Relaxed structures from a DFT study of Cl on O's site in amorphous In-Ga-Zn oxide (In:Ga:Zn = 5:1:3)

They can include metastable forms and reference structures, such as a clean host or a free molecule. Learned potentials proposed many of the starting structures, and made any amorphous part.

A periodic cell (ClGa8In40O95Zn24, charge +1), relaxed in r2SCAN:
168
Lattice="12.9704 0 0 0 12.9704 0 0 0 12.9704" pbc="T T T"
O 10.792 7.049 0.026
O 7.36 11.284 0.006
O 5.766 4.279 0.057
O 0.331 4.522 0.207
O 10.403 2.769 0.254
In 11.185 4.953 0.497
O 10.569 10.059 0.518
Zn 12.192 11.216 0.463
Zn 4.097 4.375 0.931
O 2.981 6.026 0.985
O 10.982 12.806 0.98
O 7.569 1.699 1.096
In 1.149 2.715 1.11
In 7.498 4.166 1.086
In 4.116 7.803 1.121
O 2.344 0.688 1.167
Zn 4.382 0.789 1.204
O 5.905 8.978 1.246
In 2.874 11.182 1.283
O 2.649 9.161 1.517
Zn 7.504 7.867 1.632
O 4.827 11.865 1.565
Zn 9.437 2.13 1.775
O 0.709 11.264 1.77
In 6.608 10.789 2.002
In 0.625 9.022 2.111
O 7.365 6.077 2.235
Ga 10.231 9.715 2.224
O 10.588 5.401 2.455
O 12.902 1.768 2.649
O 8.447 9.33 2.64
O 4.451 4.411 2.841
In 11.456 0.196 2.886
O 8.23 3.45 2.865
O 1.835 3.775 2.886
O 0.754 7.054 2.859
O 4.995 1.414 2.989
O 11.591 8.784 3.05
In 1.415 0.146 3.056
Zn 7.056 1.659 3.077
In 2.444 5.825 3.099
O 7.077 12.544 3.113
O 4.345 7.138 3.159
Zn 5.747 5.729 3.386
O 10.437 11.205 3.359
O 9.755 1.213 3.478
O 2.972 11.799 3.481
In 8.826 5.324 3.719
In 11.837 6.557 3.726
In 3.584 2.764 3.777
In 4.933 12.412 3.889
O 5.63 10.37 4.044
In 8.769 12.239 4.169
O 0.895 9.693 4.324
O 12.797 12.432 4.309
O 2.062 1.515 4.52
In 0.417 2.954 4.463
In 4.851 8.492 4.644
O 12.383 4.725 4.691
O 9.759 6.982 4.733
In 8.654 8.823 4.722
O 6.86 5.085 4.844
In 11.95 10.424 4.775
O 6.859 7.889 4.915
Zn 2.289 10.934 5.035
O 7.552 1.643 5.185
O 2.248 6.217 5.201
In 1.434 8.095 5.524
O 8.072 10.719 5.507
In 9.84 1.779 5.62
O 4.427 3.048 5.663
O 3.325 9.425 5.707
O 10.081 12.693 5.699
O 12.5 7.205 5.754
O 10.358 9.463 5.89
O 11.978 1.975 5.968
In 6.46 3.322 5.967
Cl 9.547 4.23 6.01
Zn 6.208 10.74 6.012
O 5.249 12.538 6.008
In 0.065 0.205 6.331
O 1.439 3.578 6.303
In 6.692 6.525 6.484
O 4.697 7.247 6.488
Zn 10.756 7.613 6.505
O 1.968 12.177 6.506
In 0.164 5.252 6.583
Zn 6.888 0.463 6.73
O 12.367 11.188 6.747
Ga 3.061 3.035 6.897
Zn 3.236 6.055 6.86
In 9.667 11.153 7.006
Zn 3.731 12.698 7.403
O 1.589 8.82 7.53
O 6.7 4.718 7.577
O 5.805 9.967 7.737
O 9.677 1.792 7.817
O 6.736 2.092 7.828
In 3.804 9.135 7.835
O 2.997 1.555 7.949
O 7.935 12.213 7.879
O 3.563 4.498 7.993
In 1.065 10.824 7.964
O 1.417 6.199 8.068
O 7.807 7.381 8.054
Zn 8.292 3.204 8.214
O 11.933 4.494 8.176
O 0.132 0.915 8.449
In 11.627 2.463 8.359
O 10.831 7.57 8.368
O 3.029 10.988 8.705
O 10.524 11.817 8.711
Zn 5.201 4.665 8.874
Zn 6.494 8.464 8.922
O 4.968 12.787 9.011
Ga 1.669 1.621 9.213
O 4.695 7.77 9.191
In 0.719 7.888 9.222
Zn 2.066 4.862 9.332
Zn 7.886 5.864 9.335
In 6.59 11.352 9.295
In 9.238 0.332 9.442
O 9.191 4.374 9.376
Zn 9.426 8.47 9.447
Zn 5.897 1.442 9.459
In 11.015 5.807 9.574
O 0.279 10.063 9.755
O 1.149 3.262 9.854
O 7.778 9.612 10.12
O 10.644 1.808 10.345
O 4.881 2.921 10.343
O 6.268 5.376 10.28
In 11.572 11.148 10.302
O 7.309 0.192 10.367
O 9.241 6.804 10.472
O 2.291 8.45 10.519
In 3.713 11.89 10.501
O 2.573 0.866 10.716
O 12.472 7.065 10.651
Ga 3.736 7.343 10.707
O 5.31 10.637 10.835
O 2.891 5.695 10.873
O 10.585 9.354 10.925
In 9.503 3.442 11.281
Ga 6.207 3.89 11.309
O 11.326 4.527 11.28
O 9.873 12.268 11.31
O 7.574 2.667 11.394
Zn 12.952 3.481 11.373
Zn 1.431 9.815 11.548
Ga 3.725 2.125 11.579
O 12.653 12.176 11.751
Ga 11.764 8.22 11.952
In 6.259 9.305 12.049
O 4.809 7.777 12.12
In 9.088 10.45 12.082
O 2.474 11.378 12.134
Zn 1.356 0.147 12.249
In 11.253 0.889 12.22
O 4.942 0.932 12.345
Ga 9.091 6.853 12.27
In 7.075 0.579 12.399
O 0.221 1.807 12.392
Zn 1.904 5.388 12.463
O 8.857 5.065 12.744
O 8.089 8.326 12.74
O 2.919 3.22 12.825
O 0.107 9.161 12.856

A periodic cell (ClGa8In40O95Zn24, charge +1), relaxed in HSE06:
168
Lattice="12.9704 0 0 0 12.9704 0 0 0 12.9704" pbc="T T T"
O 10.802 7.037 0.011
O 7.362 11.275 0.013
O 5.782 4.278 0.061
O 10.409 2.77 0.239
O 0.33 4.517 0.204
In 11.186 4.948 0.491
O 10.562 10.082 0.54
Zn 12.191 11.226 0.471
Zn 4.105 4.381 0.932
O 3.001 6.041 0.997
O 11.016 12.836 0.987
O 7.577 1.652 1.1
In 1.154 2.717 1.107
In 7.505 4.213 1.085
In 4.12 7.826 1.127
O 2.332 0.679 1.178
Zn 4.369 0.771 1.214
O 5.913 8.987 1.239
In 2.852 11.179 1.29
O 2.642 9.162 1.514
Zn 7.516 7.889 1.634
O 4.801 11.848 1.58
Zn 9.424 2.12 1.753
O 0.711 11.244 1.778
In 6.584 10.793 1.997
In 0.622 9.014 2.112
O 7.381 6.093 2.239
Ga 10.244 9.716 2.241
O 10.608 5.401 2.45
O 12.921 1.777 2.653
O 8.466 9.332 2.659
O 8.237 3.462 2.828
O 4.459 4.411 2.844
O 0.749 7.046 2.844
In 11.468 0.216 2.892
O 1.851 3.784 2.877
O 4.986 1.398 3.003
O 11.604 8.785 3.05
In 1.426 0.161 3.066
Zn 7.053 1.637 3.064
In 2.447 5.836 3.096
O 7.074 12.514 3.126
O 4.36 7.152 3.156
Zn 5.755 5.733 3.386
O 10.458 11.214 3.362
O 9.757 1.202 3.471
O 2.963 11.808 3.494
In 8.841 5.323 3.703
In 11.849 6.547 3.726
In 3.595 2.772 3.774
In 4.925 12.398 3.894
O 5.609 10.359 4.048
In 8.779 12.219 4.149
O 12.806 12.444 4.302
O 0.881 9.68 4.352
O 2.07 1.538 4.51
In 0.431 2.967 4.455
O 12.398 4.725 4.696
O 9.76 6.978 4.717
In 4.853 8.478 4.661
In 8.66 8.814 4.725
O 6.879 5.086 4.838
In 11.955 10.443 4.779
O 6.864 7.906 4.945
Zn 2.289 10.917 5.037
O 7.549 1.659 5.176
O 2.27 6.252 5.179
In 1.423 8.09 5.545
O 8.08 10.713 5.498
In 9.848 1.771 5.605
O 4.431 3.06 5.657
O 3.327 9.408 5.719
O 10.047 12.696 5.694
O 12.504 7.184 5.759
O 11.986 1.959 5.94
In 6.463 3.323 5.947
O 10.362 9.478 5.883
Cl 9.556 4.206 5.982
Zn 6.215 10.742 6.007
O 5.252 12.538 6
In 0.086 0.216 6.325
O 1.451 3.6 6.286
In 6.694 6.513 6.478
O 4.713 7.228 6.484
Zn 10.769 7.627 6.5
O 1.964 12.17 6.513
In 0.15 5.238 6.595
Zn 6.891 0.471 6.723
O 12.372 11.22 6.742
Zn 3.239 6.05 6.846
Ga 3.062 3.043 6.888
In 9.649 11.164 6.993
Zn 3.731 12.707 7.401
O 6.71 4.699 7.549
O 1.581 8.826 7.537
O 5.79 9.984 7.739
O 9.685 1.775 7.811
O 6.734 2.094 7.824
In 3.796 9.162 7.833
O 2.985 1.566 7.937
O 7.921 12.206 7.884
O 3.567 4.497 7.989
In 1.051 10.821 7.96
O 1.405 6.2 8.061
O 7.765 7.358 8.063
Zn 8.304 3.198 8.194
O 11.923 4.476 8.177
O 0.136 0.952 8.436
In 11.61 2.455 8.357
O 10.77 7.541 8.36
O 3.006 10.986 8.713
O 10.483 11.764 8.724
Zn 5.225 4.613 8.851
Zn 6.47 8.47 8.905
O 4.958 12.777 9.023
Ga 1.674 1.639 9.215
O 4.656 7.809 9.193
In 0.747 7.886 9.233
Zn 2.087 4.875 9.336
Zn 7.885 5.852 9.34
In 6.582 11.352 9.302
In 9.242 0.312 9.445
O 9.19 4.36 9.378
Zn 5.902 1.427 9.452
Zn 9.405 8.459 9.47
In 11.004 5.803 9.565
O 0.259 10.068 9.741
O 1.175 3.273 9.871
O 7.744 9.603 10.127
O 10.634 1.793 10.344
O 6.265 5.344 10.268
In 11.556 11.132 10.308
O 7.321 0.189 10.372
O 4.892 2.901 10.357
O 9.237 6.787 10.479
O 2.273 8.464 10.541
In 3.704 11.873 10.497
O 12.455 7.08 10.615
O 2.579 0.866 10.712
Ga 3.725 7.37 10.717
O 2.866 5.734 10.886
O 10.569 9.355 10.945
O 5.316 10.662 10.854
In 9.51 3.438 11.279
Ga 6.213 3.876 11.316
O 11.324 4.528 11.271
O 9.879 12.259 11.315
O 7.588 2.671 11.415
Zn 12.955 3.481 11.376
Ga 3.732 2.112 11.589
Zn 1.405 9.833 11.556
O 12.643 12.17 11.741
Ga 11.765 8.211 11.94
In 6.268 9.314 12.044
O 4.799 7.81 12.125
In 9.095 10.46 12.111
O 2.474 11.384 12.137
Zn 1.351 0.147 12.239
In 11.259 0.887 12.215
Ga 9.099 6.854 12.27
In 7.072 0.587 12.393
O 4.954 0.938 12.366
O 0.22 1.805 12.399
Zn 1.899 5.424 12.49
O 8.868 5.068 12.747
O 8.093 8.32 12.738
O 2.934 3.2 12.843
O 0.093 9.149 12.857
